Relaxed structures from a DFT study of GaF3 adsorbed on bare Cu(111)

They can include metastable forms and reference structures, such as a clean host or a free molecule. Learned potentials proposed many of the starting structures, and made any amorphous part.

A slab (64 Cu, 3 F and 1 Ga atoms), relaxed in r2SCAN+rVV10 with the first 32 atoms held:
68
Lattice="10.07 0 0 -5.035 8.7209 0 0 0 23" pbc="T T F"
Cu 0 1.454 5
Cu 2.518 1.454 5
Cu 5.035 1.454 5
Cu 7.553 1.454 5
Cu -1.259 3.634 5
Cu 1.259 3.634 5
Cu 3.776 3.634 5
Cu 6.294 3.634 5
Cu -2.518 5.814 5
Cu 0 5.814 5
Cu 2.518 5.814 5
Cu 5.035 5.814 5
Cu -3.776 7.994 5
Cu -1.259 7.994 5
Cu 1.259 7.994 5
Cu 3.776 7.994 5
Cu 1.259 0.727 7.056
Cu 3.776 0.727 7.056
Cu 6.294 0.727 7.056
Cu 8.811 0.727 7.056
Cu 0 2.907 7.056
Cu 2.518 2.907 7.056
Cu 5.035 2.907 7.056
Cu 7.553 2.907 7.056
Cu -1.259 5.087 7.056
Cu 1.259 5.087 7.056
Cu 3.776 5.087 7.056
Cu 6.294 5.087 7.056
Cu -2.518 7.267 7.056
Cu 0 7.267 7.056
Cu 2.518 7.267 7.056
Cu 5.035 7.267 7.056
Cu 2.498 0.012 9.122
Cu 4.989 0.027 9.128
Cu 7.523 0.021 9.071
Cu 10.034 0.022 9.098
Cu 1.225 2.2 9.092
Cu 3.756 2.191 9.123
Cu 6.253 2.19 9.116
Cu 8.772 2.197 9.095
Cu -0.034 4.386 9.095
Cu 2.481 4.381 9.098
Cu 5.002 4.377 9.1
Cu 7.522 4.378 9.09
Cu -1.287 6.57 9.116
Cu 1.226 6.555 9.071
Cu 3.737 6.563 9.103
Cu 6.263 6.561 9.099
Cu -0.046 1.482 11.128
Cu 2.449 1.493 11.115
Cu 7.533 1.468 11.125
Cu -1.299 3.657 11.121
Cu 1.211 3.659 11.128
Cu 3.724 3.68 11.117
Cu 6.263 3.676 11.117
Cu -2.57 5.819 11.117
Cu -0.022 5.824 11.125
Cu 2.478 5.835 11.139
Cu 4.99 5.84 11.13
Cu -3.843 8.016 11.116
Cu 1.269 7.987 11.066
Cu 3.739 8.019 11.139
Cu 4.995 1.514 11.198
Cu -1.332 7.998 11.196
F 5.211 1.495 13.254
F -1.218 7.81 13.253
Ga 0.557 8.388 13.268
F 1.317 7.946 14.768

A slab (64 Cu, 3 F and 1 Ga atoms), relaxed in rev-vdW-DF2 with the first 32 atoms held:
68
Lattice="10.204 0 0 -5.102 8.8369 0 0 0 23.3059" pbc="T T F"
Cu 0 1.473 5.066
Cu 2.551 1.473 5.066
Cu 5.102 1.473 5.066
Cu 7.653 1.473 5.066
Cu -1.276 3.682 5.066
Cu 1.276 3.682 5.066
Cu 3.826 3.682 5.066
Cu 6.378 3.682 5.066
Cu -2.551 5.891 5.066
Cu 0 5.891 5.066
Cu 2.551 5.891 5.066
Cu 5.102 5.891 5.066
Cu -3.826 8.1 5.066
Cu -1.276 8.1 5.066
Cu 1.276 8.1 5.066
Cu 3.826 8.1 5.066
Cu 1.276 0.737 7.15
Cu 3.826 0.737 7.15
Cu 6.378 0.737 7.15
Cu 8.928 0.737 7.15
Cu 0 2.946 7.15
Cu 2.551 2.946 7.15
Cu 5.102 2.946 7.15
Cu 7.653 2.946 7.15
Cu -1.276 5.155 7.15
Cu 1.276 5.155 7.15
Cu 3.826 5.155 7.15
Cu 6.378 5.155 7.15
Cu -2.551 7.364 7.15
Cu 0 7.364 7.15
Cu 2.552 7.364 7.15
Cu 5.102 7.364 7.15
Cu 2.534 0.009 9.235
Cu 5.061 0.012 9.218
Cu 7.627 0.023 9.194
Cu 10.17 0.019 9.213
Cu 1.243 2.226 9.207
Cu 3.8 2.223 9.222
Cu 6.35 2.221 9.217
Cu 8.897 2.225 9.211
Cu -0.033 4.449 9.232
Cu 2.519 4.441 9.221
Cu 5.073 4.436 9.217
Cu 7.625 4.436 9.212
Cu 1.237 6.638 9.213
Cu 3.792 6.65 9.216
Cu 6.349 6.646 9.213
Cu -1.294 6.653 9.26
Cu 1.285 8.144 11.221
Cu -0.041 1.494 11.272
Cu 2.503 1.514 11.263
Cu 5.082 1.506 11.271
Cu 7.623 1.498 11.284
Cu -1.326 3.683 11.263
Cu 1.249 3.681 11.263
Cu 3.795 3.704 11.274
Cu 6.339 3.7 11.28
Cu -2.614 5.894 11.259
Cu -0.028 5.871 11.328
Cu 2.533 5.919 11.272
Cu 5.062 5.91 11.278
Cu -3.888 8.119 11.259
Cu -1.343 8.144 11.339
Cu 3.794 8.127 11.283
F 0.181 5.863 13.429
F -1.223 8.311 13.438
Ga 0.567 7.71 13.451
F 1.377 8.172 14.945

A slab (64 Cu, 3 F and 1 Ga atoms), relaxed in vdW-DF2 with the first 32 atoms held:
68
Lattice="10.6168 0 0 -5.3084 9.1944 0 0 0 24.2489" pbc="T T F"
Cu 0 1.533 5.271
Cu 2.655 1.533 5.271
Cu 5.308 1.533 5.271
Cu 7.963 1.533 5.271
Cu -1.327 3.831 5.271
Cu 1.327 3.831 5.271
Cu 3.981 3.831 5.271
Cu 6.636 3.831 5.271
Cu -2.655 6.13 5.271
Cu 0 6.13 5.271
Cu 2.655 6.13 5.271
Cu 5.308 6.13 5.271
Cu -3.981 8.428 5.271
Cu -1.327 8.428 5.271
Cu 1.327 8.428 5.271
Cu 3.981 8.428 5.271
Cu 1.327 0.766 7.439
Cu 3.981 0.766 7.439
Cu 6.636 0.766 7.439
Cu 9.289 0.766 7.439
Cu 0 3.065 7.439
Cu 2.655 3.065 7.439
Cu 5.308 3.065 7.439
Cu 7.963 3.065 7.439
Cu -1.327 5.363 7.439
Cu 1.327 5.363 7.439
Cu 3.981 5.363 7.439
Cu 6.636 5.363 7.439
Cu -2.655 7.662 7.439
Cu 0 7.662 7.439
Cu 2.655 7.662 7.439
Cu 5.308 7.662 7.439
Cu 7.943 0.013 9.568
Cu 10.595 0.013 9.579
Cu 1.305 2.308 9.568
Cu 3.967 2.303 9.588
Cu 6.622 2.303 9.584
Cu 9.271 2.306 9.578
Cu -0.022 4.627 9.606
Cu 2.632 4.613 9.587
Cu 5.291 4.608 9.585
Cu 7.948 4.609 9.579
Cu 1.297 6.91 9.609
Cu 3.959 6.913 9.583
Cu 6.62 6.907 9.58
Cu -2.655 9.193 9.607
Cu -0.022 9.192 9.61
Cu -1.327 6.918 9.651
Cu -0.021 1.542 11.735
Cu 2.617 1.575 11.716
Cu 5.311 1.578 11.716
Cu 7.96 1.561 11.743
Cu -1.366 3.809 11.725
Cu 1.326 3.805 11.716
Cu 3.969 3.843 11.737
Cu 6.614 3.842 11.742
Cu -2.712 6.113 11.717
Cu 2.677 6.136 11.714
Cu 5.291 6.134 11.742
Cu -4.038 8.434 11.718
Cu 3.986 8.443 11.742
Cu 1.4 8.487 11.726
Cu -0.022 6.051 11.789
Cu -1.424 8.473 11.793
F 0.289 6.203 13.881
F -1.146 8.68 13.89
Ga 0.701 8.097 14.025
F 1.35 8.469 15.654

The free adsorbate (3 F and 1 Ga atoms), relaxed in rev-vdW-DF2:
4
pbc="F F F"
Ga 0 0.001 -0.002
F 0.276 1.012 -1.384
F 1.253 -0.224 1.176
F -1.529 -0.79 0.211

The free adsorbate (3 F and 1 Ga atoms), relaxed in vdW-DF2:
4
pbc="F F F"
Ga -0.001 -0.002 0.002
F 0.279 1.025 -1.401
F 1.278 -0.223 1.191
F -1.556 -0.8 0.208
